Relaxed structures from a DFT study of BrF3 adsorbed on hydroxylated α-Al2O3(0001), with 15.3 bridging OH per nm²

They can include metastable forms and reference structures, such as a clean host or a free molecule. Learned potentials proposed many of the starting structures, and made any amorphous part.

The free adsorbate (BrF3), relaxed in r2SCAN+rVV10:
4
BrF3
Br 0.487 0.049 -0.055
F -1.233 -0.123 0.141
F 0.612 -0.342 1.723
F 0.134 0.417 -1.809

A slab (Al49BrF3H21O84), relaxed in r2SCAN+rVV10 with the first 35 atoms held:
158
Lattice="12.5758 0 0 -6.2879 10.891 0 0 0 28" pbc="T T F"
Al 0.001 0 5
Al 8.085 1.556 5
Al 3.594 3.112 5
Al -0.897 4.668 5
Al 7.187 6.224 5
Al 2.696 7.78 5
Al -1.796 9.335 5
O 11.002 0.59 5.137
O 1.299 1.069 5.137
O 3.871 1.453 5.137
O 6.511 2.146 5.137
O 9.383 2.625 5.137
O -0.621 3.009 5.137
O 2.019 3.702 5.137
O 4.892 4.181 5.137
O 7.464 4.565 5.137
O -2.472 5.258 5.137
O 0.401 5.737 5.137
O 2.972 6.121 5.137
O 5.612 6.814 5.137
O -4.091 7.293 5.137
O -1.519 7.677 5.137
O 1.121 8.369 5.137
O 3.994 8.848 5.137
O 6.565 9.233 5.137
O -3.37 9.925 5.137
O -0.498 10.404 5.137
O 2.074 10.789 5.137
Al 5.391 1.038 6.002
Al 0.899 2.594 6.002
Al 8.984 4.149 6.002
Al 4.492 5.705 6.002
Al 0.001 7.261 6.002
Al -4.49 8.817 6.002
Al 3.594 10.373 6.002
Al 2.695 0.52 6.28
Al 10.779 2.075 6.28
Al 6.289 3.631 6.283
Al 1.798 5.187 6.28
Al -2.694 6.741 6.282
Al 5.39 8.298 6.282
Al 0.901 9.854 6.28
O 4.274 0.065 7.283
O 6.786 0.557 7.28
O 9.596 0.932 7.277
O -0.218 1.622 7.275
O 2.3 2.114 7.278
O 5.103 2.486 7.283
O 7.868 3.176 7.281
O 10.381 3.671 7.277
O 0.614 4.045 7.277
O 3.379 4.733 7.278
O 5.892 5.225 7.28
O 8.7 5.602 7.279
O -1.114 6.289 7.279
O 1.4 6.781 7.276
O 4.21 7.155 7.278
O 6.972 7.845 7.282
O -3.092 8.344 7.284
O -0.282 8.713 7.278
O 2.48 9.399 7.279
O 4.993 9.893 7.275
O -4.771 10.267 7.284
Al 12.571 0 8.147
Al -1.79 9.335 8.142
Al 8.087 1.553 8.155
Al 3.592 3.114 8.152
Al -0.899 4.667 8.152
Al 7.189 6.223 8.154
Al 2.699 7.776 8.152
Al 5.39 1.039 8.609
Al 0.891 2.602 8.606
Al 8.98 4.147 8.613
Al 4.492 5.703 8.614
Al 0.005 7.256 8.61
Al -4.493 8.82 8.617
Al 3.588 10.37 8.613
O 1.097 0.964 9.443
O 8.356 0.118 9.462
O 11.182 0.474 9.463
O 3.87 1.656 9.482
O 6.694 2.033 9.467
O 9.196 2.516 9.465
O -0.625 3.232 9.461
O 2.209 3.591 9.456
O 4.709 4.067 9.468
O 7.465 4.79 9.465
O -2.289 5.145 9.466
O 0.215 5.628 9.464
O 2.974 6.339 9.463
O 5.8 6.7 9.469
O 8.303 7.193 9.47
O -1.526 7.895 9.451
O 1.31 8.254 9.458
O 3.812 8.739 9.463
O 6.565 9.455 9.464
O -3.178 9.826 9.503
O -0.692 10.3 9.475
Al 2.646 0.535 10.362
Al 10.778 2.07 10.389
Al 6.298 3.627 10.391
Al 1.801 5.18 10.391
Al -2.696 6.734 10.389
Al 5.392 8.295 10.395
Al 0.912 9.844 10.398
Al 12.549 0.014 10.72
Al 8.064 1.567 10.73
Al 3.58 3.13 10.729
Al -0.919 4.685 10.723
Al 7.164 6.244 10.728
Al 2.678 7.795 10.723
Al -1.786 9.315 10.7
O 2.44 1.994 11.547
O -0.257 8.856 11.542
O 6.92 0.443 11.587
H 4.924 0.646 11.593
O 9.607 1.094 11.562
O -0.423 1.541 11.614
H 0.317 2.171 11.624
O 5.119 2.643 11.574
O 7.665 3.093 11.626
O -2.051 3.556 11.603
O 0.621 4.206 11.568
O 3.17 4.644 11.63
O 6.041 5.106 11.608
O 8.708 5.779 11.572
O -1.319 6.211 11.619
O 1.548 6.662 11.599
H -0.564 6.824 11.643
O 4.217 7.318 11.568
O 6.764 7.765 11.629
O -2.919 8.24 11.63
O 2.277 9.316 11.619
O 5.144 9.777 11.611
O -4.756 10.458 11.568
H 8.424 3.7 11.655
H 3.917 5.266 11.662
H 7.512 8.384 11.668
H 3.023 9.936 11.657
O -2.103 10.89 11.703
H -1.687 3.28 12.447
H 6.418 4.833 12.448
H -2.511 7.915 12.438
H 7.162 0.178 12.479
H 9.776 1.301 12.48
H 2.493 1.81 12.489
H 5.272 2.908 12.482
H 0.782 4.461 12.476
H 8.87 6.022 12.483
H 1.903 6.406 12.453
H 4.379 7.567 12.478
H -0.097 9.082 12.464
H 5.517 9.511 12.455
H -4.665 10.771 12.476
F 2.402 0.667 13.945
Br -2.126 10.797 13.899
F -0.38 10.067 13.992
F -2.178 10.745 15.708

A slab (Al49BrF3H21O84), relaxed in r2SCAN+rVV10 with the first 35 atoms held:
158
Lattice="12.5758 0 0 -6.2879 10.891 0 0 0 28" pbc="T T F"
Al 0.001 0 5
Al 8.085 1.556 5
Al 3.594 3.112 5
Al -0.897 4.668 5
Al 7.187 6.224 5
Al 2.696 7.78 5
Al -1.796 9.335 5
O 11.002 0.59 5.137
O 1.299 1.069 5.137
O 3.871 1.453 5.137
O 6.511 2.146 5.137
O 9.383 2.625 5.137
O -0.621 3.009 5.137
O 2.019 3.702 5.137
O 4.892 4.181 5.137
O 7.464 4.565 5.137
O -2.472 5.258 5.137
O 0.401 5.737 5.137
O 2.972 6.121 5.137
O 5.612 6.814 5.137
O -4.091 7.293 5.137
O -1.519 7.677 5.137
O 1.121 8.369 5.137
O 3.994 8.848 5.137
O 6.565 9.233 5.137
O -3.37 9.925 5.137
O -0.498 10.404 5.137
O 2.074 10.789 5.137
Al 5.391 1.038 6.002
Al 0.899 2.594 6.002
Al 8.984 4.149 6.002
Al 4.492 5.705 6.002
Al 0.001 7.261 6.002
Al -4.49 8.817 6.002
Al 3.594 10.373 6.002
Al 2.696 0.518 6.282
Al 10.78 2.074 6.282
Al 6.291 3.631 6.28
Al 1.796 5.188 6.28
Al -2.695 6.742 6.28
Al 5.391 8.299 6.282
Al 0.899 9.855 6.28
O 4.276 0.066 7.28
O 6.79 0.558 7.276
O 9.6 0.931 7.278
O -0.214 1.622 7.282
O 2.297 2.121 7.284
O 5.108 2.49 7.278
O 7.87 3.176 7.279
O 10.383 3.669 7.275
O 0.619 4.044 7.284
O 3.375 4.732 7.283
O 5.888 5.225 7.28
O 8.698 5.599 7.277
O -1.116 6.29 7.275
O 1.401 6.781 7.278
O 4.205 7.153 7.283
O 6.969 7.844 7.281
O -3.093 8.339 7.277
O -0.284 8.712 7.277
O 2.481 9.4 7.278
O 4.993 9.893 7.28
O -4.774 10.27 7.279
Al 3.6 3.111 8.142
Al -0.903 4.667 8.147
Al 0.002 -0.001 8.153
Al 8.089 1.552 8.152
Al 7.189 6.221 8.155
Al 2.693 7.782 8.152
Al -1.797 9.334 8.152
Al 5.395 1.033 8.61
Al 0.897 2.597 8.617
Al 8.978 4.146 8.613
Al 4.492 5.707 8.609
Al -0.007 7.27 8.606
Al -4.494 8.814 8.613
Al 3.594 10.371 8.614
O 0.199 5.631 9.443
O 8.363 0.116 9.463
O 11.189 0.476 9.469
O 1.117 0.969 9.47
O 3.864 1.671 9.451
O 6.7 2.03 9.458
O 9.202 2.516 9.463
O -0.621 3.232 9.465
O 2.212 3.603 9.503
O 4.698 4.077 9.475
O 7.458 4.785 9.462
O -2.292 5.141 9.463
O 2.972 6.324 9.482
O 5.796 6.701 9.466
O 8.297 7.184 9.465
O -1.523 7.9 9.461
O 1.311 8.258 9.456
O 3.81 8.735 9.468
O 6.567 9.458 9.465
O -3.187 9.812 9.466
O -0.683 10.296 9.464
Al 2.694 0.51 10.388
Al 10.782 2.071 10.395
Al 6.302 3.62 10.398
Al 1.748 5.203 10.362
Al -2.696 6.737 10.389
Al 5.4 8.295 10.391
Al 0.903 9.848 10.39
Al 12.554 0.02 10.728
Al 8.067 1.572 10.723
Al 3.604 3.091 10.7
Al -0.925 4.681 10.72
Al 7.166 6.235 10.73
Al 2.681 7.798 10.729
Al -1.817 9.352 10.723
O 5.132 2.632 11.542
O 1.541 6.662 11.547
O 6.937 0.438 11.599
H 4.826 0.6 11.643
O 9.607 1.095 11.568
O -0.422 1.541 11.629
O 2.471 2.016 11.63
O 7.666 3.092 11.618
O -2.042 3.554 11.611
O 0.634 4.235 11.569
O 6.022 5.111 11.586
H 4.027 5.314 11.589
O 8.708 5.761 11.562
O -1.321 6.209 11.614
H -0.581 6.839 11.624
O 4.221 7.311 11.574
O 6.766 7.76 11.626
O -2.949 8.223 11.603
O -0.277 8.874 11.568
O 2.272 9.312 11.629
O 5.143 9.773 11.608
O -4.766 10.446 11.571
O -2.217 10.879 11.619
H 0.326 2.16 11.668
H 8.412 3.714 11.658
O 3.288 4.667 11.702
H 7.525 8.367 11.654
H 3.019 9.934 11.661
H 2.877 1.691 12.438
H -2.585 7.947 12.447
H 5.521 9.5 12.447
H 7.293 0.182 12.452
H 9.77 1.343 12.478
H 5.294 2.859 12.464
H -1.669 3.287 12.454
H 0.726 4.548 12.476
H 6.259 4.847 12.479
H 8.877 5.968 12.48
H 1.594 6.478 12.489
H 4.373 7.577 12.482
H -0.115 9.128 12.476
H -4.601 10.684 12.483
Br 3.27 4.584 13.899
F 1.508 5.34 13.949
F 5.018 3.857 13.987
F 3.23 4.541 15.708

A slab (Al49BrF3H21O84), relaxed in r2SCAN+rVV10 with the first 35 atoms held:
158
Lattice="12.5758 0 0 -6.2879 10.891 0 0 0 28" pbc="T T F"
Al 0.001 0 5
Al 8.085 1.556 5
Al 3.594 3.112 5
Al -0.897 4.668 5
Al 7.187 6.224 5
Al 2.696 7.78 5
Al -1.796 9.335 5
O 11.002 0.59 5.137
O 1.299 1.069 5.137
O 3.871 1.453 5.137
O 6.511 2.146 5.137
O 9.383 2.625 5.137
O -0.621 3.009 5.137
O 2.019 3.702 5.137
O 4.892 4.181 5.137
O 7.464 4.565 5.137
O -2.472 5.258 5.137
O 0.401 5.737 5.137
O 2.972 6.121 5.137
O 5.612 6.814 5.137
O -4.091 7.293 5.137
O -1.519 7.677 5.137
O 1.121 8.369 5.137
O 3.994 8.848 5.137
O 6.565 9.233 5.137
O -3.37 9.925 5.137
O -0.498 10.404 5.137
O 2.074 10.789 5.137
Al 5.391 1.038 6.002
Al 0.899 2.594 6.002
Al 8.984 4.149 6.002
Al 4.492 5.705 6.002
Al 0.001 7.261 6.002
Al -4.49 8.817 6.002
Al 3.594 10.373 6.002
Al 2.698 0.519 6.28
Al 10.779 2.075 6.28
Al 6.288 3.631 6.28
Al 1.798 5.188 6.283
Al -2.694 6.743 6.28
Al 5.39 8.297 6.282
Al 0.899 9.853 6.282
O 4.277 0.065 7.279
O 6.79 0.558 7.277
O 9.601 0.933 7.284
O -0.217 1.619 7.282
O 2.295 2.113 7.282
O 5.105 2.488 7.278
O 7.867 3.178 7.276
O 10.383 3.669 7.276
O 0.613 4.042 7.281
O 3.375 4.732 7.282
O 5.889 5.226 7.277
O 8.697 5.6 7.276
O -1.112 6.289 7.277
O 1.4 6.782 7.279
O 4.207 7.157 7.279
O 6.97 7.845 7.278
O -3.092 8.338 7.276
O -0.282 8.711 7.278
O 2.48 9.402 7.283
O 4.99 9.9 7.284
O -4.772 10.271 7.278
Al 0.006 -0.001 8.141
Al 8.082 1.556 8.146
Al -0.899 4.67 8.149
Al 3.596 3.11 8.155
Al 7.184 6.223 8.151
Al 2.697 7.779 8.156
Al -1.793 9.332 8.152
Al 5.386 1.034 8.613
Al 0.899 2.595 8.61
Al 8.976 4.158 8.605
Al 4.487 5.704 8.614
Al 0.001 7.259 8.614
Al -4.488 8.813 8.61
Al 3.593 10.374 8.618
O 9.184 2.521 9.45
O -2.283 5.148 9.45
O 6.553 9.451 9.444
O 8.366 0.122 9.471
O 11.189 0.496 9.502
O 1.104 0.966 9.481
O 3.867 1.675 9.465
O 6.692 2.03 9.465
O -0.621 3.213 9.474
O 2.201 3.586 9.473
O 4.704 4.072 9.465
O 7.459 4.787 9.46
O 0.217 5.623 9.464
O 2.971 6.344 9.467
O 5.794 6.699 9.465
O 8.299 7.185 9.462
O -1.518 7.897 9.461
O 1.308 8.256 9.469
O 3.81 8.746 9.47
O -3.179 9.812 9.457
O -0.678 10.297 9.466
Al 2.71 0.511 10.396
Al 10.74 2.098 10.369
Al 6.287 3.627 10.39
Al 1.8 5.182 10.4
Al -2.692 6.738 10.388
Al 5.388 8.288 10.398
Al 0.902 9.849 10.395
Al 8.055 1.571 10.716
Al 3.572 3.13 10.729
Al -0.916 4.687 10.718
Al 7.165 6.239 10.722
Al 2.674 7.796 10.73
Al -1.813 9.35 10.723
Al 6.288 10.865 10.696
O -4.744 10.42 11.519
O 6.942 0.442 11.611
O 9.613 1.133 11.594
O 2.438 1.998 11.612
H 0.446 2.154 11.635
O 5.113 2.651 11.567
O 7.665 3.095 11.618
O 10.522 3.553 11.554
H 8.41 3.72 11.629
O 0.619 4.201 11.569
O 3.172 4.65 11.628
O 6.036 5.109 11.602
O 8.707 5.763 11.561
O -1.324 6.203 11.621
O 1.543 6.664 11.608
O 4.215 7.328 11.575
O 6.764 7.76 11.616
O -2.946 8.222 11.602
H 7.521 8.369 11.644
O -0.273 8.875 11.567
O 2.274 9.319 11.631
O 5.156 9.788 11.613
O -2.21 10.875 11.623
H 4.833 0.595 11.652
O -0.323 1.54 11.709
H 3.924 5.265 11.657
H -0.573 6.818 11.656
H 3.031 9.925 11.672
H 7.319 0.165 12.45
H 6.402 4.842 12.449
H -2.584 7.951 12.449
H 9.654 1.515 12.473
H 2.798 1.699 12.45
H 5.282 2.887 12.479
H -1.815 3.421 12.481
H 0.736 4.436 12.491
H 8.88 5.994 12.474
H 1.905 6.389 12.454
H 4.388 7.58 12.482
H -0.108 9.11 12.48
H 5.538 9.545 12.463
H -4.624 10.468 12.468
Br -0.423 1.335 13.919
F -1.166 3.081 14.037
F -5.971 10.48 13.956
F -0.53 1.254 15.721

A slab (Al49BrF3H21O84), relaxed in r2SCAN+rVV10 with the first 35 atoms held:
158
Lattice="12.5758 0 0 -6.2879 10.891 0 0 0 28" pbc="T T F"
Al 0.001 0 5
Al 8.085 1.556 5
Al 3.594 3.112 5
Al -0.897 4.668 5
Al 7.187 6.224 5
Al 2.696 7.78 5
Al -1.796 9.335 5
O 11.002 0.59 5.137
O 1.299 1.069 5.137
O 3.871 1.453 5.137
O 6.511 2.146 5.137
O 9.383 2.625 5.137
O -0.621 3.009 5.137
O 2.019 3.702 5.137
O 4.892 4.181 5.137
O 7.464 4.565 5.137
O -2.472 5.258 5.137
O 0.401 5.737 5.137
O 2.972 6.121 5.137
O 5.612 6.814 5.137
O -4.091 7.293 5.137
O -1.519 7.677 5.137
O 1.121 8.369 5.137
O 3.994 8.848 5.137
O 6.565 9.233 5.137
O -3.37 9.925 5.137
O -0.498 10.404 5.137
O 2.074 10.789 5.137
Al 5.391 1.038 6.002
Al 0.899 2.594 6.002
Al 8.984 4.149 6.002
Al 4.492 5.705 6.002
Al 0.001 7.261 6.002
Al -4.49 8.817 6.002
Al 3.594 10.373 6.002
Al 2.696 0.521 6.281
Al 10.78 2.074 6.279
Al 6.288 3.631 6.28
Al 1.799 5.187 6.281
Al -2.695 6.743 6.28
Al 5.39 8.298 6.28
Al 0.899 9.855 6.282
O 4.272 0.066 7.285
O 6.788 0.559 7.277
O 9.597 0.933 7.275
O -0.215 1.622 7.277
O 2.299 2.117 7.277
O 5.107 2.489 7.279
O 7.869 3.177 7.28
O 10.382 3.67 7.273
O 0.617 4.045 7.276
O 3.378 4.733 7.281
O 5.891 5.226 7.276
O 8.7 5.603 7.279
O -1.117 6.292 7.286
O 1.398 6.783 7.277
O 4.209 7.156 7.277
O 6.973 7.845 7.279
O -3.089 8.341 7.282
O -0.288 8.709 7.287
O 2.478 9.4 7.278
O 4.993 9.895 7.275
O -4.771 10.268 7.281
Al 0 0.002 8.149
Al -0.893 4.66 8.144
Al 7.183 6.221 8.149
Al 2.697 7.778 8.149
Al 8.086 1.552 8.152
Al 3.596 3.111 8.156
Al -1.797 9.341 8.156
Al 5.389 1.045 8.615
Al 0.901 2.592 8.612
Al 8.975 4.14 8.604
Al 4.49 5.705 8.614
Al 0 7.262 8.612
Al -4.495 8.827 8.609
Al 3.593 10.375 8.609
O 8.364 0.124 9.458
O 11.188 0.48 9.459
O 1.115 0.963 9.458
O 3.868 1.679 9.463
O 6.698 2.04 9.467
O 9.201 2.519 9.461
O -0.621 3.232 9.459
O 2.205 3.59 9.467
O 4.709 4.078 9.47
O 7.469 4.797 9.462
O -2.284 5.132 9.451
O 0.214 5.63 9.464
O 2.969 6.345 9.461
O 5.802 6.703 9.462
O 8.308 7.204 9.467
O -1.535 7.901 9.493
O 1.304 8.259 9.464
O 3.805 8.742 9.459
O 6.559 9.455 9.456
O -3.185 9.8 9.495
O -0.678 10.298 9.461
Al -2.699 6.699 10.322
Al 2.694 0.522 10.396
Al 10.785 2.071 10.389
Al 6.294 3.64 10.397
Al 1.803 5.183 10.388
Al 5.381 8.296 10.381
Al 0.916 9.863 10.386
Al 12.556 0.018 10.715
Al 8.068 1.586 10.724
Al 3.573 3.129 10.733
Al -0.913 4.676 10.718
Al 7.175 6.256 10.727
Al 2.672 7.8 10.721
Al -1.79 9.382 10.736
O 4.081 0.006 11.61
O 6.942 0.454 11.6
O 9.609 1.106 11.562
O -0.422 1.54 11.617
O 2.44 1.998 11.609
O 5.12 2.666 11.57
O 7.67 3.109 11.622
O -2.051 3.566 11.597
O 0.622 4.217 11.564
O 3.168 4.656 11.625
O 6.055 5.126 11.613
O 8.733 5.829 11.553
O -1.301 6.238 11.592
O 1.537 6.672 11.598
H -0.501 6.795 11.572
O 4.211 7.32 11.561
O 6.754 7.782 11.611
H 7.444 8.462 11.617
O -0.246 8.892 11.56
O 2.283 9.326 11.619
O 5.13 9.784 11.593
H 3.043 9.932 11.644
O -4.77 10.43 11.562
H 4.819 0.637 11.652
H 0.335 2.15 11.652
H 8.427 3.717 11.656
H 3.919 5.272 11.655
O -2.814 8.264 11.836
H -2.177 7.664 12.27
H 7.308 0.184 12.446
H 1.894 6.399 12.447
H 5.481 9.531 12.45
H 9.787 1.328 12.476
H 2.765 1.711 12.467
H 5.283 2.89 12.485
H -1.709 3.308 12.456
H 0.804 4.418 12.481
H 6.429 4.857 12.456
H 8.883 6.084 12.471
H 4.391 7.554 12.471
H -0.069 9.119 12.472
H -4.636 10.748 12.464
Br -3.619 8.771 13.966
F -3.425 6.907 14.111
F -3.895 10.649 14.082
F -4.176 8.716 15.664
